Relaxed crystal structures

AuRhGe2S6 (R-3m), relaxed in r2SCAN+rVV10:
{"group": "R-3m", "cell": {"a": 3.482, "c": 58.574}, "sites": [["Au", "3a", 0, 0, 0], ["Rh", "3b", 0, 0, 0.5], ["Ge", "6c", 0, 0, 0.3967], ["S", "6c", 0, 0, 0.0389], ["S", "6c", 0, 0, 0.188], ["S", "6c", 0, 0, 0.2475]]}

AuRhGe2S6 (C2/c), relaxed in r2SCAN+rVV10:
{"group": "C2/c", "cell": {"a": 12.037, "b": 10.743, "c": 6.389, "beta": 106.72}, "sites": [["Rh", "4e", 0, 0.9085, 0.25], ["Au", "4e", 0, 0.2871, 0.25], ["Ge", "8f", 0.2977, 0.0844, 0.2226], ["S", "8f", 0.1016, 0.076, 0.129], ["S", "8f", 0.3749, 0.2629, 0.3855], ["S", "8f", 0.3695, 0.0773, 0.939]]}

AuRhGe2S6 (Pm), relaxed in r2SCAN+rVV10:
{"group": "Pm", "cell": {"a": 6.313, "b": 3.499, "c": 18.833, "beta": 93.78}, "sites": [["Au", "1a", 0, 0, 0], ["Au", "1b", 0.4983, 0.5, -0.0004], ["S", "1a", 0.0225, 0, 0.1214], ["S", "1b", 0.5151, 0.5, 0.1206], ["Rh", "1a", 0.3529, 0, 0.1838], ["Rh", "1b", 0.8665, 0.5, 0.182], ["S", "1a", 0.705, 0, 0.2431], ["S", "1b", 0.1973, 0.5, 0.2478], ["Ge", "1a", 0.7274, 0, 0.3636], ["S", "1b", 0.5335, 0.5, 0.3949], ["S", "1a", 0.0628, 0, 0.4064], ["Ge", "1a", 0.0246, 0, 0.5238], ["S", "1b", 0.8378, 0.5, 0.5599], ["S", "1a", 0.3621, 0, 0.5655], ["Ge", "1a", 0.3322, 0, 0.6832], ["S", "1b", 0.152, 0.5, 0.7221], ["S", "1a", 0.6712, 0, 0.723], ["Ge", "1a", 0.6734, 0, 0.8415], ["S", "1b", 0.4653, 0.5, 0.8765], ["S", "1a", 1.0009, 0, 0.8777]]}

AuRhGe2S6 (Pc), relaxed in r2SCAN+rVV10:
{"group": "Pc", "cell": {"a": 18.797, "b": 7.282, "c": 6.123, "beta": 86.63}, "sites": [["Au", "2a", 0.0001, 0.8653, 0.0353], ["Au", "2a", 0, 0.3791, 0], ["S", "2a", 0.1212, 0.8731, 0.0091], ["S", "2a", 0.1215, 0.3756, -0.001], ["Rh", "2a", 0.1837, 0.8696, 0.3268], ["Rh", "2a", 0.1825, 0.3793, 0.3329], ["S", "2a", 0.2438, 0.8715, 0.6563], ["S", "2a", 0.2466, 0.3782, 0.6539], ["Ge", "2a", 0.3641, 0.8782, 0.6358], ["S", "2a", 0.4029, 0.8667, -0.0289], ["S", "2a", 0.4013, 0.377, -0.0322], ["Ge", "2a", 0.5197, 0.3749, -0.0137], ["S", "2a", 0.5594, 0.3701, 0.3217], ["S", "2a", 0.5619, 0.8778, 0.3225], ["Ge", "2a", 0.6798, 0.8733, 0.346], ["S", "2a", 0.7181, 0.8699, 0.683], ["S", "2a", 0.7213, 0.3853, 0.6928], ["Ge", "2a", 0.8396, 0.3583, 0.6821], ["S", "2a", 0.8761, 0.3642, 0.0338], ["S", "2a", 0.8787, 0.8831, 0.0173]]}

AuRhGe2S6 (Pc), relaxed in r2SCAN+rVV10:
{"group": "Pc", "cell": {"a": 37.731, "b": 7.279, "c": 6.108, "beta": 86.38}, "sites": [["Au", "2a", 0, 0.8643, 0.035], ["Au", "2a", -0.0004, 0.3802, 0.0263], ["S", "2a", 0.0604, 0.8737, 0.0115], ["S", "2a", 0.0602, 0.3758, 1.0097], ["Rh", "2a", 0.0911, 0.8754, 0.3352], ["Rh", "2a", 0.0911, 0.3745, 0.3355], ["S", "2a", 0.122, 0.8755, 0.6615], ["S", "2a", 0.1221, 0.3742, 0.6585], ["Au", "2a", 0.1827, 0.8765, 0.6481], ["Au", "2a", 0.1829, 0.3713, 0.6223], ["S", "2a", 0.2434, 0.8749, 0.6154], ["S", "2a", 0.2437, 0.3747, 0.6066], ["Rh", "2a", 0.2748, 0.8696, 0.9329], ["Rh", "2a", 0.2741, 0.3796, 0.939], ["S", "2a", 0.3048, 0.8709, 0.2613], ["S", "2a", 0.3061, 0.3789, 0.2599], ["Ge", "2a", 0.3647, 0.8777, 0.2385], ["S", "2a", 0.384, 0.8665, 0.5741], ["S", "2a", 0.3835, 0.3772, 0.5699], ["Ge", "2a", 0.4425, 0.3745, 0.5881], ["S", "2a", 0.4623, 0.3704, 0.9233], ["S", "2a", 0.4634, 0.879, 0.9243], ["Ge", "2a", 0.5222, 0.8745, 0.9447], ["S", "2a", 0.5418, 0.8698, 0.2802], ["S", "2a", 0.5429, 0.3791, 0.2808], ["Ge", "2a", 0.6017, 0.3746, 0.3008], ["S", "2a", 0.6214, 0.3699, 0.6362], ["S", "2a", 0.6224, 0.8792, 0.637], ["Ge", "2a", 0.6811, 0.8746, 0.6566], ["S", "2a", 0.7009, 0.8701, 0.9918], ["S", "2a", 0.7018, 0.3791, 0.9925], ["Ge", "2a", 0.7606, 0.3749, 1.0123], ["S", "2a", 0.7803, 0.3696, 0.3476], ["S", "2a", 0.7815, 0.8779, 0.3473], ["Ge", "2a", 0.8402, 0.8734, 0.37], ["S", "2a", 0.8594, 0.87, 0.7067], ["S", "2a", 0.861, 0.3849, 0.7157], ["Ge", "2a", 0.9199, 0.3578, 0.7032], ["S", "2a", 0.9379, 0.3641, 0.0559], ["S", "2a", 0.9393, 0.8833, 0.0353]]}

AuRhGe2S6 (C2/c), relaxed in r2SCAN+rVV10:
{"group": "C2/c", "cell": {"a": 16.412, "b": 9.223, "c": 6.024, "beta": 112.13}, "sites": [["Rh", "4e", 0, 0.8901, 0.25], ["Au", "4b", 0, 0.5, 0], ["Ge", "8f", 0.1567, 0.7828, 0.9532], ["S", "8f", 0.0896, 0.0591, 0.1525], ["S", "8f", 0.0863, 0.6994, 0.1834], ["S", "8f", 0.2822, 0.8887, 0.1917]]}

AuRhGe2S6 (Pbcn), relaxed in r2SCAN+rVV10:
{"group": "Pbcn", "cell": {"a": 14.59, "b": 9.579, "c": 5.695}, "sites": [["Rh", "4c", 0, 0.8876, 0.25], ["Au", "4b", 0, 0.5, 0], ["Ge", "8d", 0.1716, 0.7885, 0.8056], ["S", "8d", 0.0957, 0.0569, 0.0668], ["S", "8d", 0.0859, 0.6966, 0.0886], ["S", "8d", 0.2829, 0.8781, 0.0565]]}

AuRhGe2S6 (P21/c), relaxed in r2SCAN+rVV10:
{"group": "P2_1/c", "cell": {"a": 19.098, "b": 7.025, "c": 6.09, "beta": 96.35}, "sites": [["Au", "4e", 0.0012, 0.125, 0.2357], ["Rh", "4e", 0.1848, 0.1241, 0.96], ["Ge", "4e", 0.1924, 0.6246, 0.9613], ["Ge", "4e", 0.4528, 0.1406, 0.0807], ["S", "4e", 0.1193, 0.6218, 0.2793], ["S", "4e", 0.1219, 0.1285, 0.2701], ["S", "4e", 0.2519, 0.1288, 0.6541], ["S", "4e", 0.2554, 0.6188, 0.6424], ["S", "4e", 0.4064, 0.1099, 0.3965], ["S", "4e", 0.4295, 0.6296, 0.3988]]}
